Relaxed structures from a DFT study of the reaction Si3H8(g) + H* → SiH3* + Si2H6(g) (exchange with a surface group; the molecule's Si atom gives one of its own H atoms to the leaving group, and takes the surface's) at a surface Ge atom on H-covered Ge(001)-2×1

They can include metastable forms and reference structures, such as a clean host or a free molecule. Learned potentials proposed many of the starting structures, and made any amorphous part.

A slab (Ge112H56Si3), relaxed in r2SCAN+rVV10 with the first 64 atoms held:
171
Lattice="16.001 0 0 0 16.001 0 0 0 27.5" pbc="T T F"
H 2 0.829 6
H 6 0.829 6
H 10.001 0.829 6
H 14.001 0.829 6
H 2 3.171 6
H 6 3.171 6
H 10.001 3.171 6
H 14.001 3.171 6
H 2 4.829 6
H 6 4.829 6
H 10.001 4.829 6
H 14.001 4.829 6
H 2 7.171 6
H 6 7.171 6
H 10.001 7.171 6
H 14.001 7.171 6
H 2 8.83 6
H 6 8.83 6
H 10.001 8.83 6
H 14.001 8.83 6
H 2 11.172 6
H 6 11.172 6
H 10.001 11.172 6
H 14.001 11.172 6
H 2 12.83 6
H 6 12.83 6
H 10.001 12.83 6
H 14.001 12.83 6
H 2 15.172 6
H 6 15.172 6
H 10.001 15.172 6
H 14.001 15.172 6
Ge 2 2 7
Ge 6 2 7
Ge 10.001 2 7
Ge 14.001 2 7
Ge 2 6 7
Ge 6 6 7
Ge 10.001 6 7
Ge 14.001 6 7
Ge 2 10.001 7
Ge 6 10.001 7
Ge 10.001 10.001 7
Ge 14.001 10.001 7
Ge 2 14.001 7
Ge 6 14.001 7
Ge 10.001 14.001 7
Ge 14.001 14.001 7
Ge 0 2 8.414
Ge 4 2 8.414
Ge 8.001 2 8.414
Ge 12.001 2 8.414
Ge 0 6 8.414
Ge 4 6 8.414
Ge 8.001 6 8.414
Ge 12.001 6 8.414
Ge 0 10.001 8.414
Ge 4 10.001 8.414
Ge 8.001 10.001 8.414
Ge 12.001 10.001 8.414
Ge 0 14.001 8.414
Ge 4 14.001 8.414
Ge 8.001 14.001 8.414
Ge 12.001 14.001 8.414
Ge 4.031 0 9.823
Ge 7.969 0 9.823
Ge 12.032 0 9.822
Ge 15.97 0 9.823
Ge 4.032 4 9.823
Ge 7.968 4.001 9.823
Ge 12.032 3.999 9.82
Ge 15.971 4 9.821
Ge 4.031 8.001 9.823
Ge 7.969 8.001 9.824
Ge 12.032 8.001 9.822
Ge 15.97 8.001 9.823
Ge 4.032 12 9.823
Ge 7.967 12.001 9.823
Ge 12.031 12.001 9.821
Ge 15.97 12.001 9.821
Ge 10.001 0.001 11.149
Ge 2 4 11.149
Ge 10.002 3.997 11.146
Ge 2 12.002 11.149
Ge 10 12.001 11.148
Ge 2 0 11.151
Ge 2 8.001 11.151
Ge 10.001 8.001 11.15
Ge 5.999 0.001 11.321
Ge 14.001 0 11.321
Ge 5.999 4.002 11.324
Ge 14.001 3.996 11.315
Ge 5.999 8.001 11.323
Ge 14 8.001 11.319
Ge 5.999 11.998 11.325
Ge 14 12.004 11.315
Ge 2 2.001 12.514
Ge 10 2 12.513
Ge 2.001 5.999 12.513
Ge 10.004 5.996 12.507
Ge 2 10.003 12.513
Ge 10 10.003 12.513
Ge 2 14.001 12.514
Ge 10.002 14.001 12.511
Ge 5.999 2.001 12.786
Ge 14 2 12.783
Ge 5.997 6.003 12.788
Ge 14.001 5.994 12.774
Ge 5.998 9.997 12.791
Ge 14 10.006 12.775
Ge 5.998 14.001 12.783
Ge 14 14 12.783
Ge 0.117 2.001 14.073
Ge 3.881 2.001 14.076
Ge 8.119 2.001 14.075
Ge 11.882 1.999 14.073
Ge 0.112 5.995 14.065
Ge 3.879 6 14.082
Ge 8.122 5.994 14.066
Ge 11.888 5.993 14.064
Ge 0.112 10.007 14.065
Ge 3.878 10.002 14.081
Ge 8.119 10.002 14.079
Ge 11.887 10.007 14.067
Ge 0.117 14.001 14.073
Ge 3.881 14 14.076
Ge 8.119 14.003 14.067
Ge 11.882 14 14.074
Ge 0.751 0 15.334
Ge 3.246 0 15.335
Ge 8.752 -0.001 15.333
Ge 11.248 -0.001 15.334
Ge 0.749 4.001 15.335
Ge 3.246 4 15.341
Ge 8.754 4.001 15.337
Ge 11.249 4 15.334
Ge 0.725 8.001 15.32
Ge 3.214 8.002 15.325
Ge 8.786 7.991 15.305
Ge 11.273 7.999 15.319
Ge 0.749 12.001 15.335
Ge 3.245 12.002 15.341
Ge 8.752 12.007 15.332
Ge 11.247 12.001 15.339
H 5.999 6.375 16.62
H 6.068 9.787 16.586
H 0.213 -0.001 16.775
H 3.781 0 16.778
H 11.783 -0.001 16.776
H 0.208 4.002 16.775
H 3.781 4 16.783
H 8.214 4.006 16.778
H 11.79 4.004 16.774
H 0.192 8 16.762
H 3.707 8.009 16.785
H 8.286 7.967 16.76
H 11.793 7.998 16.767
H 0.208 11.999 16.775
H 3.78 12.004 16.783
H 8.2 12.028 16.767
H 11.782 12 16.781
H 8.216 15.995 16.775
Si 6.049 6.925 18.002
Si 6.098 9.277 17.988
H 9.226 9.871 18.343
H 4.856 6.436 18.743
H 7.264 6.385 18.668
H 4.88 9.796 18.673
Si 7.979 10.098 19.119
H 7.85 11.553 19.39
H 8.101 9.389 20.42

A slab (Ge112H56Si3), relaxed in r2SCAN+rVV10 with the first 64 atoms held:
171
Lattice="16.001 0 0 0 16.001 0 0 0 27.5" pbc="T T F"
H 2 0.829 6
H 6 0.829 6
H 10.001 0.829 6
H 14.001 0.829 6
H 2 3.171 6
H 6 3.171 6
H 10.001 3.171 6
H 14.001 3.171 6
H 2 4.829 6
H 6 4.829 6
H 10.001 4.829 6
H 14.001 4.829 6
H 2 7.171 6
H 6 7.171 6
H 10.001 7.171 6
H 14.001 7.171 6
H 2 8.83 6
H 6 8.83 6
H 10.001 8.83 6
H 14.001 8.83 6
H 2 11.172 6
H 6 11.172 6
H 10.001 11.172 6
H 14.001 11.172 6
H 2 12.83 6
H 6 12.83 6
H 10.001 12.83 6
H 14.001 12.83 6
H 2 15.172 6
H 6 15.172 6
H 10.001 15.172 6
H 14.001 15.172 6
Ge 2 2 7
Ge 6 2 7
Ge 10.001 2 7
Ge 14.001 2 7
Ge 2 6 7
Ge 6 6 7
Ge 10.001 6 7
Ge 14.001 6 7
Ge 2 10.001 7
Ge 6 10.001 7
Ge 10.001 10.001 7
Ge 14.001 10.001 7
Ge 2 14.001 7
Ge 6 14.001 7
Ge 10.001 14.001 7
Ge 14.001 14.001 7
Ge 0 2 8.414
Ge 4 2 8.414
Ge 8.001 2 8.414
Ge 12.001 2 8.414
Ge 0 6 8.414
Ge 4 6 8.414
Ge 8.001 6 8.414
Ge 12.001 6 8.414
Ge 0 10.001 8.414
Ge 4 10.001 8.414
Ge 8.001 10.001 8.414
Ge 12.001 10.001 8.414
Ge 0 14.001 8.414
Ge 4 14.001 8.414
Ge 8.001 14.001 8.414
Ge 12.001 14.001 8.414
Ge 4.032 0 9.822
Ge 7.969 0 9.823
Ge 12.033 0 9.822
Ge 15.97 0 9.822
Ge 4.033 4 9.822
Ge 7.967 4 9.822
Ge 12.032 3.999 9.819
Ge 15.972 4 9.82
Ge 4.032 8 9.823
Ge 7.969 8.001 9.823
Ge 12.032 8.001 9.822
Ge 15.971 8.001 9.822
Ge 4.033 12 9.822
Ge 7.967 12 9.823
Ge 12.032 12.001 9.82
Ge 15.971 12.002 9.82
Ge 2.001 0.001 11.149
Ge 10.001 0.001 11.147
Ge 2.002 4 11.148
Ge 10.001 3.997 11.144
Ge 2.001 8.001 11.15
Ge 10.001 8.001 11.149
Ge 2.001 12.002 11.147
Ge 10 12.002 11.146
Ge 6 0.001 11.321
Ge 14.001 0 11.32
Ge 6 4.002 11.323
Ge 14.002 3.996 11.314
Ge 6 8 11.323
Ge 14.001 8.002 11.318
Ge 6 11.998 11.324
Ge 14.001 12.005 11.314
Ge 2.002 2.002 12.512
Ge 10.001 2 12.511
Ge 2.003 6 12.511
Ge 10.004 5.996 12.506
Ge 2.002 10.003 12.511
Ge 9.999 10.003 12.511
Ge 2.001 14.001 12.511
Ge 10.004 14.002 12.508
Ge 6.001 2.001 12.784
Ge 14.003 2 12.781
Ge 5.999 6.003 12.788
Ge 14.003 5.995 12.77
Ge 5.999 9.997 12.791
Ge 14 10.008 12.772
Ge 6 14.001 12.782
Ge 14.001 14.001 12.781
Ge 0.119 2.001 14.072
Ge 3.883 2.003 14.073
Ge 8.12 2.001 14.073
Ge 11.885 2 14.069
Ge 0.114 5.995 14.06
Ge 3.88 6.002 14.08
Ge 8.124 5.994 14.068
Ge 11.891 5.994 14.06
Ge 0.112 10.009 14.061
Ge 3.879 10.003 14.08
Ge 8.12 10.002 14.078
Ge 11.888 10.008 14.062
Ge 0.118 14.002 14.069
Ge 3.882 14.001 14.072
Ge 8.121 14.003 14.065
Ge 11.884 14.001 14.071
Ge 0.753 0 15.331
Ge 3.248 0.001 15.331
Ge 8.754 -0.001 15.331
Ge 11.25 0.001 15.331
Ge 0.751 4.002 15.332
Ge 3.245 4.001 15.337
Ge 8.759 4 15.336
Ge 11.253 4 15.33
Ge 0.723 8.002 15.315
Ge 3.213 8.003 15.323
Ge 8.791 7.993 15.305
Ge 11.278 8 15.314
Ge 0.751 12.001 15.331
Ge 3.245 12.004 15.337
Ge 8.755 12.007 15.33
Ge 11.251 12.001 15.334
H 6.007 6.398 16.619
H 6.094 9.805 16.562
H 3.783 0 16.774
H 11.786 0.001 16.773
H 0.214 4.004 16.773
H 3.779 4.004 16.78
H 8.226 4.003 16.778
H 11.792 4.003 16.771
H 0.183 7.997 16.755
H 3.705 8.012 16.782
H 8.298 7.976 16.764
H 11.8 8.001 16.761
H 0.215 11.997 16.772
H 3.776 12.009 16.781
H 8.207 12.029 16.768
H 11.787 11.997 16.776
H 0.218 15.998 16.773
H 8.218 15.995 16.773
Si 6.05 6.956 17.999
Si 6.092 9.308 17.969
H 9.213 9.93 18.362
H 4.862 9.833 18.623
H 7.264 6.426 18.674
H 4.855 6.469 18.738
Si 7.956 10.126 19.131
H 7.818 11.573 19.437
H 8.078 9.385 20.414

A slab (Ge112H56Si3), relaxed in r2SCAN+rVV10 with the first 64 atoms held:
171
Lattice="16.001 0 0 0 16.001 0 0 0 27.5" pbc="T T F"
H 2 0.829 6
H 6 0.829 6
H 10.001 0.829 6
H 14.001 0.829 6
H 2 3.171 6
H 6 3.171 6
H 10.001 3.171 6
H 14.001 3.171 6
H 2 4.829 6
H 6 4.829 6
H 10.001 4.829 6
H 14.001 4.829 6
H 2 7.171 6
H 6 7.171 6
H 10.001 7.171 6
H 14.001 7.171 6
H 2 8.83 6
H 6 8.83 6
H 10.001 8.83 6
H 14.001 8.83 6
H 2 11.172 6
H 6 11.172 6
H 10.001 11.172 6
H 14.001 11.172 6
H 2 12.83 6
H 6 12.83 6
H 10.001 12.83 6
H 14.001 12.83 6
H 2 15.172 6
H 6 15.172 6
H 10.001 15.172 6
H 14.001 15.172 6
Ge 2 2 7
Ge 6 2 7
Ge 10.001 2 7
Ge 14.001 2 7
Ge 2 6 7
Ge 6 6 7
Ge 10.001 6 7
Ge 14.001 6 7
Ge 2 10.001 7
Ge 6 10.001 7
Ge 10.001 10.001 7
Ge 14.001 10.001 7
Ge 2 14.001 7
Ge 6 14.001 7
Ge 10.001 14.001 7
Ge 14.001 14.001 7
Ge 0 2 8.414
Ge 4 2 8.414
Ge 8.001 2 8.414
Ge 12.001 2 8.414
Ge 0 6 8.414
Ge 4 6 8.414
Ge 8.001 6 8.414
Ge 12.001 6 8.414
Ge 0 10.001 8.414
Ge 4 10.001 8.414
Ge 8.001 10.001 8.414
Ge 12.001 10.001 8.414
Ge 0 14.001 8.414
Ge 4 14.001 8.414
Ge 8.001 14.001 8.414
Ge 12.001 14.001 8.414
Ge 4.032 0 9.822
Ge 7.969 0 9.822
Ge 12.032 -0.001 9.821
Ge 15.969 -0.001 9.821
Ge 4.032 4.001 9.823
Ge 7.97 4.001 9.823
Ge 12.032 4.001 9.823
Ge 15.97 4.001 9.823
Ge 4.032 8 9.823
Ge 7.969 8 9.823
Ge 12.032 8 9.823
Ge 15.97 8 9.823
Ge 4.031 12.001 9.821
Ge 7.97 12.001 9.821
Ge 12.033 12.001 9.822
Ge 15.968 12.001 9.821
Ge 1.999 -0.001 11.147
Ge 10.001 -0.001 11.147
Ge 2 7.999 11.15
Ge 10 7.999 11.15
Ge 1.998 12.003 11.146
Ge 10.002 12.001 11.148
Ge 2 4.002 11.151
Ge 10.001 4.002 11.15
Ge 6.001 0 11.319
Ge 14.001 -0.002 11.318
Ge 6.001 4.002 11.321
Ge 14.001 4.002 11.321
Ge 6 7.997 11.322
Ge 14.001 8.001 11.32
Ge 6.001 12.003 11.317
Ge 14.001 12 11.321
Ge 1.998 1.999 12.508
Ge 10.003 1.999 12.509
Ge 2.003 6.001 12.518
Ge 9.998 6.001 12.517
Ge 1.996 10.003 12.507
Ge 10.003 10.001 12.509
Ge 2 14.001 12.511
Ge 10.001 14.001 12.512
Ge 6.002 2 12.78
Ge 14.001 1.998 12.778
Ge 6.001 5.998 12.79
Ge 14.001 6.004 12.784
Ge 6.001 10.002 12.775
Ge 14.001 10 12.784
Ge 6 14.001 12.781
Ge 14.001 14.001 12.782
Ge 0.116 1.998 14.068
Ge 3.881 1.997 14.065
Ge 8.121 1.998 14.067
Ge 11.886 1.997 14.068
Ge 0.118 6.004 14.074
Ge 3.884 5.998 14.084
Ge 8.117 5.998 14.082
Ge 11.883 6.003 14.073
Ge 0.119 10 14.073
Ge 3.882 10.006 14.058
Ge 8.118 10.004 14.062
Ge 11.882 10 14.074
Ge 0.118 14.001 14.071
Ge 3.882 14.001 14.07
Ge 8.118 14.001 14.071
Ge 11.882 14 14.071
Ge 0.752 0 15.332
Ge 3.248 0.001 15.331
Ge 8.754 0 15.331
Ge 11.249 0 15.332
Ge 0.744 3.998 15.33
Ge 3.236 3.99 15.328
Ge 8.766 3.992 15.329
Ge 11.258 3.998 15.329
Ge 0.758 8.002 15.338
Ge 3.253 8.011 15.323
Ge 8.749 8.007 15.327
Ge 11.245 8.001 15.338
Ge 0.754 12.001 15.332
Ge 3.249 12 15.329
Ge 8.752 12 15.33
Ge 11.247 12.001 15.333
H 5.988 6.067 16.638
H 0.217 0.001 16.774
H 3.785 0.004 16.772
H 8.217 0.003 16.773
H 11.785 0.001 16.774
H 0.214 3.996 16.774
H 3.756 3.959 16.773
H 8.247 3.967 16.776
H 11.789 3.997 16.773
H 0.228 8.004 16.782
H 3.806 8.049 16.758
H 8.199 8.036 16.764
H 11.775 8.002 16.782
H 0.22 12.001 16.775
H 3.788 11.996 16.77
H 8.214 11.995 16.772
H 11.781 12.002 16.775
H 5.994 4.117 18.051
Si 5.968 5.605 18.056
H 2.792 6.006 18.354
H 9.115 6.041 18.515
Si 4.016 6.314 19.139
Si 7.847 6.383 19.213
H 4.059 7.776 19.397
H 7.78 7.856 19.385
H 3.926 5.612 20.446
H 7.865 5.755 20.561

A slab (Ge112H50Si), relaxed in r2SCAN+rVV10 with the first 64 atoms held:
163
Lattice="16.001 0 0 0 16.001 0 0 0 27.5" pbc="T T F"
H 2 0.829 6
H 6 0.829 6
H 10.001 0.829 6
H 14.001 0.829 6
H 2 3.171 6
H 6 3.171 6
H 10.001 3.171 6
H 14.001 3.171 6
H 2 4.829 6
H 6 4.829 6
H 10.001 4.829 6
H 14.001 4.829 6
H 2 7.171 6
H 6 7.171 6
H 10.001 7.171 6
H 14.001 7.171 6
H 2 8.83 6
H 6 8.83 6
H 10.001 8.83 6
H 14.001 8.83 6
H 2 11.172 6
H 6 11.172 6
H 10.001 11.172 6
H 14.001 11.172 6
H 2 12.83 6
H 6 12.83 6
H 10.001 12.83 6
H 14.001 12.83 6
H 2 15.172 6
H 6 15.172 6
H 10.001 15.172 6
H 14.001 15.172 6
Ge 2 2 7
Ge 6 2 7
Ge 10.001 2 7
Ge 14.001 2 7
Ge 2 6 7
Ge 6 6 7
Ge 10.001 6 7
Ge 14.001 6 7
Ge 2 10.001 7
Ge 6 10.001 7
Ge 10.001 10.001 7
Ge 14.001 10.001 7
Ge 2 14.001 7
Ge 6 14.001 7
Ge 10.001 14.001 7
Ge 14.001 14.001 7
Ge 0 2 8.414
Ge 4 2 8.414
Ge 8.001 2 8.414
Ge 12.001 2 8.414
Ge 0 6 8.414
Ge 4 6 8.414
Ge 8.001 6 8.414
Ge 12.001 6 8.414
Ge 0 10.001 8.414
Ge 4 10.001 8.414
Ge 8.001 10.001 8.414
Ge 12.001 10.001 8.414
Ge 0 14.001 8.414
Ge 4 14.001 8.414
Ge 8.001 14.001 8.414
Ge 12.001 14.001 8.414
Ge 4.031 0 9.822
Ge 7.969 0 9.822
Ge 12.032 0 9.822
Ge 15.969 0 9.823
Ge 4.031 4 9.823
Ge 7.969 4.001 9.822
Ge 12.032 4 9.822
Ge 15.969 4 9.822
Ge 4.031 8 9.822
Ge 7.969 8.001 9.822
Ge 12.032 8 9.822
Ge 15.97 8 9.823
Ge 4.031 12.001 9.823
Ge 7.969 12.001 9.822
Ge 12.033 12.001 9.821
Ge 15.97 12.001 9.822
Ge 2 0 11.149
Ge 10 0 11.149
Ge 2 4 11.149
Ge 10.001 4 11.148
Ge 2 8.001 11.15
Ge 10.001 8.001 11.148
Ge 2 12 11.15
Ge 10.002 12.003 11.146
Ge 6 0 11.32
Ge 14 0 11.321
Ge 6 4.001 11.321
Ge 14 4 11.32
Ge 5.999 8.001 11.319
Ge 14 8 11.32
Ge 6 12 11.321
Ge 14.001 12.001 11.32
Ge 2 2 12.512
Ge 10 2 12.511
Ge 1.999 6 12.512
Ge 10.002 6 12.51
Ge 2.001 10.001 12.513
Ge 10.004 10.003 12.507
Ge 2 14.001 12.512
Ge 10 14.001 12.512
Ge 6 2 12.782
Ge 14 2 12.783
Ge 5.999 6.002 12.782
Ge 13.999 6 12.782
Ge 6 9.999 12.782
Ge 14 10.001 12.782
Ge 6 14.001 12.782
Ge 14 14 12.783
Ge 0.118 2 14.072
Ge 3.882 2 14.072
Ge 8.118 2.002 14.07
Ge 11.881 2 14.072
Ge 0.116 6 14.071
Ge 3.882 6.001 14.073
Ge 8.12 6.007 14.067
Ge 11.881 5.998 14.072
Ge 0.118 10.001 14.071
Ge 3.883 10 14.075
Ge 8.123 9.996 14.063
Ge 11.881 10.003 14.072
Ge 0.117 14.001 14.072
Ge 3.882 14 14.072
Ge 8.118 14.001 14.071
Ge 11.881 14 14.073
Ge 0.752 0 15.332
Ge 3.247 0 15.332
Ge 8.751 0.001 15.332
Ge 11.246 0 15.333
Ge 0.752 4 15.332
Ge 3.248 4 15.333
Ge 8.749 4.004 15.33
Ge 11.244 4 15.333
Ge 0.749 8 15.33
Ge 3.243 8 15.334
Ge 11.242 8.001 15.328
Ge 0.752 12.001 15.333
Ge 3.248 12.001 15.334
Ge 8.749 11.997 15.329
Ge 11.244 12.001 15.334
Ge 8.742 8.002 15.352
H 0.216 -0.001 16.774
H 3.783 0 16.775
H 8.215 0.001 16.774
H 11.781 0 16.776
H 0.216 4 16.775
H 3.783 4 16.775
H 8.213 3.998 16.772
H 11.779 4.002 16.776
H 0.212 8 16.772
H 3.769 7.999 16.78
H 11.777 8.002 16.772
H 0.216 12 16.775
H 3.783 12.002 16.777
H 8.211 11.997 16.77
H 11.779 12 16.777
H 6.403 8.197 17.509
Si 7.879 8.032 17.562
H 8.201 6.762 18.261
H 8.464 9.165 18.322
